Relaxed structures: P63/mmc Ti2AlN(0001) on C2/m Zn2V2O7(021)

11 cells of Ti2AlN(0001) on 2 of Zn2V2O7(021), with [5-4-10] along [11-2]; the film is strained by −0.5% and −1.4% in the plane and +0.6% along its normal. The learned potential PET-MAD placed the film on the substrate, for up to three pairs of terminations. DFT then relaxed up to 6 Å on each side of the interface, with the rest of the substrate held and the rest of the film rigid, and the same atoms of each slab alone.

The interface (22 Al, 22 N, 84 O, 44 Ti, 24 V and 24 Zn atoms), relaxed in r2SCAN+rVV10:
220
Lattice="4.4267 6.4144 0 -8.4696 6.4144 0 0 0 44.8" pbc="T T F"
O -3.42 5.713 6.705
O 3.028 5.713 6.705
O -5.553 4.731 8.1
O 0.895 4.731 8.1
V -3.593 5.232 8.19
V 2.855 5.232 8.19
O -6.79 7.348 8.151
O -0.342 7.348 8.151
Zn 1.151 2.752 8.515
O -3.49 3.383 8.468
Zn -0.87 9.166 8.515
O -5.511 9.797 8.468
O -1.8 5.158 8.749
O -3.821 11.573 8.749
V -6.717 5.83 8.852
V -0.268 5.83 8.852
Zn -2.253 2.13 9.065
Zn -4.274 8.544 9.065
O -4.038 6.627 9.217
O 2.41 6.627 9.217
O -0.398 2.641 9.671
O -2.419 9.055 9.671
O -6.402 5.936 10.552
O 0.046 5.936 10.552
O -2.477 2.116 11.126
O -4.498 8.53 11.126
Zn -4.509 6.421 11.232
Zn 1.939 6.421 11.232
V -0.273 2.527 11.416
V -2.294 8.942 11.416
O 1.443 2.941 11.594
O -3.202 4.928 11.611
O 3.246 4.928 11.611
O -0.578 9.356 11.594
O -0.305 0.972 11.988
O -2.327 7.386 11.988
V -3.368 3.301 12.063
Zn -7.597 5.775 12.13
Zn -1.149 5.775 12.13
V -5.389 9.715 12.063
O -0.956 3.747 12.455
O -2.978 10.161 12.455
O -5.629 6.456 12.919
O 0.819 6.456 12.919
O -3.224 3.057 13.732
O -5.246 9.471 13.732
O -1.354 5.757 14.204
O -3.375 12.172 14.204
Zn -1.203 3.712 14.514
Zn -3.224 10.127 14.514
V -5.504 6.202 14.595
V 0.944 6.202 14.595
O 0 2.147 14.768
O -2.022 8.562 14.768
O -3.825 6.567 14.915
O 2.623 6.567 14.915
O -5.629 4.573 15.063
O 0.819 4.573 15.063
V -0.125 0.518 15.236
V -2.147 6.932 15.236
Zn 2.022 3.008 15.317
Zn 0 9.422 15.317
O -6.297 7.377 15.627
O 0.151 7.377 15.627
O -2.405 3.663 16.099
O -4.426 10.078 16.099
O 0 0.264 16.912
O -2.022 6.679 16.912
O 1.871 2.965 17.384
O -0.151 9.379 17.384
Zn -6.448 7.334 17.695
Zn 0 7.334 17.695
V -2.28 3.409 17.775
V -4.301 9.824 17.775
O -5.246 5.769 17.948
O 1.202 5.769 17.948
O -0.601 3.775 18.096
O -2.623 10.189 18.096
O -4.426 8.194 18.243
O 2.022 8.194 18.243
V -5.371 4.14 18.416
V 1.077 4.14 18.416
Zn -3.224 6.63 18.497
Zn 3.224 6.63 18.497
O -3.073 4.585 18.807
O -5.095 10.999 18.807
O -7.65 7.285 19.279
O -1.202 7.285 19.279
O 1.202 3.886 20.093
O -0.819 10.3 20.093
O 2.594 6.582 20.571
O -3.263 6.457 20.706
Zn 3.032 4.646 20.833
V -7.493 6.965 20.94
V -1.342 7.127 20.939
O -2.177 3.156 20.977
Zn -3.556 4.53 20.972
Zn -0.31 3.591 21.154
O -4.669 9.312 21.197
O -5.815 6.972 21.255
O 0.297 7.863 21.526
V 2.024 7.916 21.549
O -3.507 11.72 21.509
O 0.028 1.748 21.658
O -0.715 5.522 21.658
V -4.213 7.792 21.654
O -2.298 8.347 21.84
Zn -1.971 10.274 21.776
O -4.76 4.377 22.811
O 2.801 5.073 23.269
O 2.277 7.927 23.28
V -0.727 5.079 23.387
O -4.393 7.548 23.398
O 0.37 3.604 23.482
O -2.41 4.809 23.636
O -3.024 10.243 23.578
V -3.878 11.713 23.555
O -7.546 6.864 23.686
Zn 0.376 7.367 23.853
Zn -0.412 1.92 24.349
V -4.015 4.533 24.372
V 1.434 4.926 24.35
Zn -5.866 7.115 24.617
Zn -3.544 8.736 24.663
O -3.104 3.093 25.588
O 2.101 3.574 25.629
O -0.515 4.815 25.617
O 1.761 6.429 25.64
O -3.988 11.716 25.606
O -3.327 5.887 25.674
O -0.864 7.681 25.676
O -1.183 10.565 25.653
Ti -2.013 1.649 26.749
Ti 0.425 3.395 26.789
Ti -2.253 4.557 26.776
Ti 2.822 5.114 26.811
Ti -4.977 5.711 26.819
Ti 0.079 6.321 26.848
Ti -7.758 6.851 26.766
Ti -2.591 7.415 26.788
Ti -5.373 8.681 26.828
Ti -0.251 9.207 26.812
Ti -2.869 10.428 26.768
N -1.28 3.183 27.956
N -3.973 4.371 27.989
N 1.117 4.927 27.987
N -6.706 5.54 27.975
N -1.601 6.101 28.003
N 3.479 6.706 27.953
N -4.31 7.289 27.964
N 0.785 7.862 27.998
N -7.035 8.436 27.953
N -1.94 9.018 27.969
N -4.629 10.186 27.97
Ti -0.254 1.831 29.115
Ti -2.962 3.001 29.142
Ti -0.59 4.732 29.137
Ti 1.808 6.494 29.142
Ti -6.017 7.08 29.124
Ti -0.92 7.67 29.148
Ti -3.63 8.833 29.134
Ti -3.967 11.751 29.122
Ti 2.121 3.566 29.152
Ti -3.304 5.929 29.155
Ti -1.261 10.586 29.151
Al -1.946 1.639 31.385
Al 0.433 3.388 31.385
Al -2.279 4.555 31.385
Al 2.813 5.138 31.385
Al -4.991 5.721 31.385
Al 0.101 6.304 31.385
Al -7.704 6.887 31.385
Al -2.612 7.47 31.385
Al -5.324 8.636 31.385
Al -0.232 9.22 31.385
Al -2.944 10.386 31.385
Ti -0.252 1.834 33.597
Ti -2.965 3.001 33.597
Ti 2.127 3.584 33.597
Ti -0.585 4.75 33.597
Ti -3.298 5.916 33.597
Ti 1.795 6.5 33.597
Ti -6.01 7.083 33.597
Ti -0.918 7.666 33.597
Ti -3.63 8.832 33.597
Ti -1.25 10.581 33.597
Ti -3.963 11.748 33.597
N -1.268 3.196 34.772
N -3.98 4.362 34.772
N 1.112 4.945 34.772
N -6.692 5.528 34.772
N -1.601 6.111 34.772
N 3.491 6.694 34.772
N -4.313 7.277 34.772
N 0.779 7.861 34.772
N -7.025 8.444 34.772
N -1.933 9.027 34.772
N -4.645 10.193 34.772
Ti -1.951 1.639 35.95
Ti 0.429 3.389 35.95
Ti -2.284 4.555 35.95
Ti 2.809 5.138 35.95
Ti -4.996 5.721 35.95
Ti 0.096 6.304 35.95
Ti -7.708 6.887 35.95
Ti -2.616 7.471 35.95
Ti -5.329 8.637 35.95
Ti -0.237 9.22 35.95
Ti -2.949 10.386 35.95
Al -0.254 1.837 38.185
Al -2.967 3.003 38.185
Al 2.126 3.586 38.185
Al -0.587 4.752 38.185
Al -3.299 5.918 38.185
Al 1.793 6.502 38.185
Al -6.011 7.085 38.185
Al -0.919 7.668 38.185
Al -3.632 8.834 38.185
Al -1.252 10.584 38.185
Al -3.964 11.75 38.185

The strained slab of P63/mmc Ti2AlN(0001) alone (22 Al, 22 N and 44 Ti atoms), relaxed in r2SCAN+rVV10:
88
Lattice="4.4267 6.4144 0 -8.4696 6.4144 0 0 0 25.6" pbc="T T F"
Ti -1.877 1.601 7.114
Ti 0.503 3.35 7.114
Ti -2.21 4.516 7.114
Ti 2.882 5.099 7.114
Ti -4.922 5.682 7.114
Ti 0.17 6.266 7.114
Ti -7.634 6.849 7.114
Ti -2.542 7.432 7.114
Ti -5.255 8.598 7.114
Ti -0.163 9.181 7.114
Ti -2.875 10.348 7.114
N -1.197 3.159 8.259
N -3.909 4.325 8.259
N 1.183 4.908 8.259
N -6.621 5.492 8.259
N -1.529 6.075 8.259
N 3.563 6.658 8.259
N -4.242 7.241 8.259
N 0.85 7.824 8.259
N -6.954 8.407 8.259
N -1.862 8.99 8.259
N -4.574 10.156 8.259
Ti -0.182 1.801 9.435
Ti -2.895 2.967 9.435
Ti 2.197 3.551 9.435
Ti -0.515 4.717 9.435
Ti -3.227 5.883 9.435
Ti 1.865 6.466 9.435
Ti -5.94 7.049 9.435
Ti -0.848 7.632 9.435
Ti -3.56 8.799 9.435
Ti -1.18 10.548 9.435
Ti -3.893 11.714 9.435
Al -1.875 1.603 11.684
Al 0.505 3.352 11.684
Al -2.207 4.519 11.684
Al 2.885 5.102 11.684
Al -4.92 5.685 11.684
Al 0.172 6.268 11.684
Al -7.632 6.851 11.684
Al -2.54 7.434 11.684
Al -5.252 8.601 11.684
Al -0.16 9.184 11.684
Al -2.873 10.35 11.684
Ti -0.181 1.798 13.896
Ti -2.893 2.965 13.896
Ti 2.199 3.548 13.896
Ti -0.513 4.714 13.896
Ti -3.226 5.88 13.896
Ti 1.866 6.463 13.896
Ti -5.938 7.047 13.896
Ti -0.846 7.63 13.896
Ti -3.558 8.796 13.896
Ti -1.179 10.545 13.896
Ti -3.891 11.712 13.896
N -1.196 3.159 15.07
N -3.908 4.326 15.07
N 1.184 4.909 15.07
N -6.621 5.492 15.07
N -1.529 6.075 15.07
N 3.563 6.658 15.07
N -4.241 7.241 15.07
N 0.851 7.824 15.07
N -6.953 8.408 15.07
N -1.861 8.991 15.07
N -4.574 10.157 15.07
Ti -1.879 1.603 16.249
Ti 0.501 3.353 16.249
Ti -2.212 4.519 16.249
Ti 2.88 5.102 16.249
Ti -4.924 5.685 16.249
Ti 0.168 6.268 16.249
Ti -7.636 6.851 16.249
Ti -2.544 7.434 16.249
Ti -5.257 8.601 16.249
Ti -0.165 9.184 16.249
Ti -2.877 10.35 16.249
Al -0.182 1.801 18.483
Al -2.895 2.967 18.483
Al 2.197 3.55 18.483
Al -0.515 4.716 18.483
Al -3.227 5.883 18.483
Al 1.865 6.466 18.483
Al -5.94 7.049 18.483
Al -0.848 7.632 18.483
Al -3.56 8.798 18.483
Al -1.18 10.547 18.483
Al -3.893 11.714 18.483
